Relaxed surfaces of TiY2N2O2 (R3m)

Miller indices refer to the conventional cell with roughly a = 3.5 Å, c = 27.1 Å. A slab's termination, or an adsorbate's site, needn't be the most stable one. Unless it was free, the lattice is the bulk crystal's, which may come from another functional.

A (10-17) slab (10 N, 10 O, 5 Ti and 10 Y atoms), relaxed in r2SCAN with the first 14 atoms held:
35
Lattice="3.4692 0 0 -1.7346 11.2977 0 0 0 26.6896" pbc="T T F"
Ti 1.735 1.872 11.247
N 0 2.57 11.971
O 0 5.304 12.362
N 0 8.438 12.436
Y 1.735 10.116 12.386
O 1.735 0.33 12.466
Y 1.735 6.64 12.582
Ti 0 3.736 13.603
N 1.735 4.434 14.327
Y 1.735 0.682 14.742
O 1.735 7.168 14.718
O 0 2.194 14.822
N 1.735 10.302 14.792
Y 0 8.504 14.938
O 0 1.027 7.501
Y 1.735 6.058 7.65
O 0 7.369 7.692
Y 1.735 2.68 7.848
N 0 4.246 7.765
Ti 0 0.102 9.034
O 1.735 9.632 9.644
N 1.735 0.716 9.693
Y 0 8.058 9.76
O 1.735 3.315 9.945
N 1.735 6.412 9.989
Y 0 4.635 10.243
Ti 1.735 5.556 16.031
N 0 6.227 16.627
Y 0 2.585 17.022
N 1.735 0.834 17.077
O 1.735 3.935 17.081
O 0 9.129 17.057
Y 1.735 10.475 17.29
Ti 0 7.516 18.112
N 1.735 7.72 18.805

A (11-20) slab (12 N, 12 O, 6 Ti and 12 Y atoms), relaxed in r2SCAN:
42
Lattice="6.0087 0 0 2.0029 8.8597 0 0 0 23.9729" pbc="T T F"
O 7.032 7.578 6.957
O 6.254 1.876 7.457
Y 2.147 3.17 7.647
Y 5.866 5.906 7.708
N 4.021 4.508 7.831
Ti 5.875 0.052 7.88
N 3.348 8.259 8.735
N 1.089 4.531 9.059
O 2.939 1.963 9.176
Y 5.094 2.874 9.17
Y 3.127 5.906 9.372
N 4.908 0.262 9.488
O 5.274 6.837 9.535
Ti 4.904 8.814 9.627
Ti 0.143 0.018 10.933
O 6.201 2.072 10.961
N 4.133 4.331 11.125
Y 2.237 2.798 11.183
Y 6.147 5.671 11.162
O 2.105 6.882 11.172
N 2.176 0.22 11.319
N 5.181 0.22 12.653
Y 5.241 2.798 12.79
N 1.129 4.331 12.848
Y 3.142 5.671 12.811
O 5.11 6.882 12.801
Ti 3.147 0.018 13.04
O 3.197 2.072 13.012
Ti 7.908 8.814 14.345
O 2.27 6.837 14.438
N 1.903 0.262 14.485
Y 6.131 5.906 14.601
O 5.944 1.963 14.797
Y 2.089 2.874 14.803
N 4.094 4.531 14.913
N 6.352 8.259 15.238
Ti 2.87 0.052 16.093
N 7.025 4.508 16.142
Y 5.152 3.17 16.326
Y 2.861 5.906 16.265
O 3.25 1.876 16.516
O 4.027 7.578 17.015

A (0001) slab (4 N, 4 O, 2 Ti and 4 Y atoms), relaxed in r2SCAN with the first 6 atoms held:
14
Lattice="3.4692 0 0 -1.7346 3.0044 0 0 0 31.1177" pbc="T T F"
O 0 2.003 12.545
Ti 0 2.003 14.51
N 1.735 1.001 14.608
O 0 2.003 16.51
Y 1.735 1.001 17.421
N 0 0 18.921
O 0 0 7.637
Y 0 2.003 8.393
N 1.735 1.001 10.088
Y 0 0 11.329
Y 0 2.003 20.218
O 1.735 1.001 21.416
Ti 1.735 1.001 23.292
N 0 0 23.583

A (1 0 -1 10) slab (12 N, 12 O, 6 Ti and 12 Y atoms), relaxed in r2SCAN with the first 17 atoms held:
42
Lattice="3.4692 0 0 0 13.3711 0 0 0 28.3531" pbc="T T F"
Y 1.735 5.942 11.819
Ti 1.735 10.997 12.15
N 0 4.299 12.164
O 0 1.201 12.643
Y 1.735 2.555 12.624
N 0 11.812 12.74
O 1.735 9.695 13.622
Y 0 8.192 13.809
Ti 0 13.247 14.14
N 1.735 6.549 14.155
O 1.735 3.451 14.634
Y 0 4.805 14.615
N 1.735 0.691 14.731
O 0 11.945 15.613
Y 1.735 10.442 15.8
Ti 1.735 2.127 16.131
N 0 8.8 16.145
O 0 2.595 7.756
Y 1.735 1.337 7.933
N 0 12.827 8.328
O 0 9.573 8.616
Y 1.735 11.336 8.65
Y 0 3.762 9.682
O 1.735 5.11 9.803
N 1.735 1.898 10.197
Ti 0 8.94 10.272
Y 0 0.287 10.617
O 1.735 12.219 10.658
N 1.735 9.637 10.8
O 0 7.481 11.56
Y 1.735 7.124 16.53
N 0 2.914 16.75
O 0 5.744 16.661
O 1.735 0.705 17.511
Y 0 12.727 17.69
Ti 0 4.404 17.966
N 1.735 10.958 18.085
O 1.735 7.928 18.606
Y 0 9.376 18.552
N 1.735 4.831 18.705
Ti 1.735 6.462 19.896
N 0 6.713 20.555

A (10-14) slab (32 N, 32 O, 16 Ti and 32 Y atoms), relaxed in r2SCAN with the first 44 atoms held:
112
Lattice="6.9383 0 0 0 19.4465 0 0 0 26.3127" pbc="T T F"
O 0 9.078 11.492
O 3.469 9.078 11.492
O 0 18.801 11.492
O 3.469 18.801 11.492
Y 1.735 0.598 12.029
Y 5.204 0.598 12.029
Y 1.735 10.321 12.029
Y 5.204 10.321 12.029
N 0 2.378 12.323
N 3.469 2.378 12.323
Ti 0 7.257 12.315
Ti 3.469 7.257 12.315
N 0 12.101 12.323
N 3.469 12.101 12.323
Ti 0 16.98 12.315
Ti 3.469 16.98 12.315
Y 1.735 4.018 12.681
Y 5.204 4.018 12.681
Y 1.735 13.741 12.681
Y 5.204 13.741 12.681
O 0 5.465 13.125
O 3.469 5.465 13.125
O 0 15.189 13.125
O 3.469 15.189 13.125
N 1.735 7.758 13.188
N 5.204 7.758 13.188
N 1.735 17.481 13.188
N 5.204 17.481 13.188
O 1.735 0.593 14.229
O 5.204 0.593 14.229
O 1.735 10.316 14.229
O 5.204 10.316 14.229
Y 0 1.835 14.766
Y 3.469 1.835 14.766
Y 0 11.559 14.766
Y 3.469 11.559 14.766
N 1.735 3.615 15.061
N 5.204 3.615 15.061
Ti 1.735 8.494 15.053
Ti 5.204 8.494 15.053
N 1.735 13.339 15.061
N 5.204 13.339 15.061
Ti 1.735 18.218 15.053
Ti 5.204 18.218 15.053
O 0.036 5.107 8.499
O 1.688 7.648 8.59
N 3.561 14.793 8.577
O 5.132 17.374 8.631
O 5.232 7.575 8.72
O 1.787 17.325 8.679
Y 3.447 8.812 9.349
Y 6.93 9.026 9.297
Y 3.453 18.708 9.297
Ti 5.694 5.871 9.434
Ti 2.176 15.567 9.437
Y 6.924 18.39 9.368
Ti 1.646 6.066 9.65
Ti 4.966 15.696 9.581
N 1.771 1.069 9.697
N 5.182 1.078 9.705
N 1.718 10.745 9.679
N 5.234 10.75 9.666
Y 0.024 2.644 9.834
Y 3.496 12.477 9.81
Y 3.47 2.622 9.97
Y 0.005 12.347 9.982
O 1.802 4.149 10.325
O 5.149 4.228 10.337
O 5.296 13.839 10.414
O 1.669 13.881 10.368
N 0.072 6.581 10.59
N 3.213 6.609 10.578
N 3.491 16.307 10.601
N 6.748 16.326 10.601
Y 3.471 5.371 15.343
Y 0 15.086 15.333
Y 3.472 15.086 15.344
Y 6.933 5.414 15.369
N 0.001 9.01 15.703
N 3.468 9.023 15.766
N 0.041 18.695 15.785
N 3.427 18.699 15.794
O 1.751 6.706 15.937
O 5.184 6.712 15.925
O 1.735 16.425 15.959
O 5.206 16.461 15.963
O 3.475 11.498 17.225
O 6.93 11.542 17.166
O 0.135 1.743 17.284
O 3.329 1.734 17.321
Y 5.192 3.296 17.41
Y 1.738 3.363 17.398
Y 1.739 12.982 17.381
Y 5.204 13.084 17.43
Ti 3.473 9.581 17.547
Ti 6.931 9.633 17.475
Ti 6.918 19.275 17.55
N 3.511 4.79 17.574
Ti 3.496 19.265 17.564
N 3.473 14.603 17.71
N 6.933 14.609 17.726
N 6.905 4.921 17.783
N 5.209 19.097 17.835
N 1.686 8.994 18.041
N 5.248 8.977 18.036
Y 5.216 16.584 18.12
Y 1.822 6.606 18.231
Y 5.089 6.554 18.217
Y 1.739 16.138 18.153
O 0.276 17.701 18.57
O 3.219 17.684 18.582
O 3.451 6.923 19.407
